Relaxed structures: LiCuIn2S4

In LiCuIn2S4, one Cu atom in 4 was replaced by Ni or Zn. All runs used one cell of 32 atoms, in which the atoms and the lattice relaxed.

LiCuIn2S4 (I-4), relaxed in r2SCAN:
{"group": "I-4", "cell": {"a": 5.591, "c": 11.22}, "sites": [["Cu", "2d", 0, 0.5, 0.75], ["In", "2b", 0, 0, 0.5], ["In", "2c", 0, 0.5, 0.25], ["Li", "2a", 0, 0, 0], ["S", "8g", 0.2323, 0.258, 0.8714]]}

LiCuIn2S4 (I-4), relaxed in PBEsol:
{"group": "I-4", "cell": {"a": 5.549, "c": 11.16}, "sites": [["Cu", "2d", 0, 0.5, 0.75], ["In", "2b", 0, 0, 0.5], ["In", "2c", 0, 0.5, 0.25], ["Li", "2a", 0, 0, 0], ["S", "8g", 0.2287, 0.2589, 0.871]]}

LiCuIn2S4 (I-4), relaxed in r2SCAN+rVV10:
{"group": "I-4", "cell": {"a": 5.562, "c": 11.178}, "sites": [["Cu", "2d", 0, 0.5, 0.75], ["In", "2b", 0, 0, 0.5], ["In", "2c", 0, 0.5, 0.25], ["Li", "2a", 0, 0, 0], ["S", "8g", 0.2306, 0.2572, 0.8717]]}

Ni substituting for Cu in LiCuIn2S4 (I-4), 1 in 4, spin-polarized, relaxed in r2SCAN:
{"group": "I-4", "cell": {"a": 7.951, "c": 22.2}, "sites": [["Cu", "2a", 0, 0, 0], ["Cu", "2b", 0, 0, 0.5], ["Cu", "2c", 0, 0.5, 0.25], ["In", "4e", 0, 0, 0.2494], ["In", "4f", 0, 0.5, 0.0005], ["In", "8g", 0.2491, 0.7505, 0.6256], ["Li", "8g", 0.2489, 0.251, 0.6254], ["Ni", "2d", 0, 0.5, 0.75], ["S", "8g", 0.0037, 0.762, 0.9393], ["S", "8g", 0.0042, 0.2641, 0.6912], ["S", "8g", 0.005, 0.7635, 0.4389], ["S", "8g", 0.005, 0.2633, 0.189]]}

Ni substituting for Cu in LiCuIn2S4 (I-4), 1 in 4, spin-polarized, relaxed in PBEsol:
{"group": "I-4", "cell": {"a": 7.835, "c": 22.326}, "sites": [["Cu", "2a", 0, 0, 0], ["Cu", "2b", 0, 0, 0.5], ["Cu", "2c", 0, 0.5, 0.25], ["In", "4e", 0, 0, 0.2503], ["In", "4f", 0, 0.5, 0.0006], ["In", "8g", 0.2489, 0.7493, 0.6252], ["Li", "8g", 0.249, 0.7497, 0.8746], ["Ni", "2d", 0, 0.5, 0.75], ["S", "8g", 0.0059, 0.2651, 0.1895], ["S", "8g", 0.0063, 0.2707, 0.6911], ["S", "8g", 0.0066, 0.7647, 0.9396], ["S", "8g", 0.0068, 0.766, 0.439]]}

Ni substituting for Cu in LiCuIn2S4 (I-4), 1 in 4, spin-polarized, relaxed in r2SCAN+rVV10:
{"group": "I-4", "cell": {"a": 7.912, "c": 22.102}, "sites": [["Cu", "2a", 0, 0, 0], ["Cu", "2b", 0, 0, 0.5], ["Cu", "2c", 0, 0.5, 0.25], ["In", "4e", 0, 0, 0.2493], ["In", "4f", 0, 0.5, 0.0005], ["In", "8g", 0.2489, 0.7506, 0.6256], ["Li", "8g", 0.2488, 0.2511, 0.6254], ["Ni", "2d", 0, 0.5, 0.75], ["S", "8g", 0.0048, 0.7625, 0.9391], ["S", "8g", 0.0056, 0.2644, 0.691], ["S", "8g", 0.0062, 0.2638, 0.1888], ["S", "8g", 0.0063, 0.764, 0.4388]]}

Zn substituting for Cu in LiCuIn2S4 (I-4), 1 in 4, relaxed in r2SCAN:
{"group": "I-4", "cell": {"a": 7.952, "c": 22.628}, "sites": [["Cu", "2a", 0, 0, 0], ["Cu", "2b", 0, 0, 0.5], ["Cu", "2c", 0, 0.5, 0.25], ["In", "4e", 0, 0, 0.2472], ["In", "4f", 0, 0.5, 0.0002], ["In", "8g", 0.2446, 0.7513, 0.123], ["Li", "8g", 0.2481, 0.2514, 0.124], ["S", "8g", 0.0028, 0.2615, 0.6883], ["S", "8g", 0.0041, 0.7643, 0.4397], ["S", "8g", 0.0051, 0.2667, 0.1887], ["S", "8g", 0.0069, 0.7634, 0.9399], ["Zn", "2d", 0, 0.5, 0.75]]}

Zn substituting for Cu in LiCuIn2S4 (I-4), 1 in 4, relaxed in PBEsol:
{"group": "I-4", "cell": {"a": 7.893, "c": 22.5}, "sites": [["Cu", "2a", 0, 0, 0], ["Cu", "2b", 0, 0, 0.5], ["Cu", "2c", 0, 0.5, 0.25], ["In", "4e", 0, 0, 0.2469], ["In", "4f", 0, 0.5, 0.0002], ["In", "8g", 0.2446, 0.7512, 0.1229], ["Li", "8g", 0.2479, 0.2515, 0.124], ["S", "8g", 0.0042, 0.2617, 0.6882], ["S", "8g", 0.0053, 0.7664, 0.4399], ["S", "8g", 0.0063, 0.2691, 0.189], ["S", "8g", 0.0081, 0.7657, 0.9401], ["Zn", "2d", 0, 0.5, 0.75]]}

Zn substituting for Cu in LiCuIn2S4 (I-4), 1 in 4, relaxed in r2SCAN+rVV10:
{"group": "I-4", "cell": {"a": 7.91, "c": 22.536}, "sites": [["Cu", "2a", 0, 0, 0], ["Cu", "2b", 0, 0, 0.5], ["Cu", "2c", 0, 0.5, 0.25], ["In", "4e", 0, 0, 0.2472], ["In", "4f", 0, 0.5, 0.0003], ["In", "8g", 0.2445, 0.7514, 0.1229], ["Li", "8g", 0.2483, 0.2514, 0.1241], ["S", "8g", 0.0039, 0.2617, 0.688], ["S", "8g", 0.0053, 0.7648, 0.4395], ["S", "8g", 0.0064, 0.2672, 0.1886], ["S", "8g", 0.0083, 0.7638, 0.9398], ["Zn", "2d", 0, 0.5, 0.75]]}
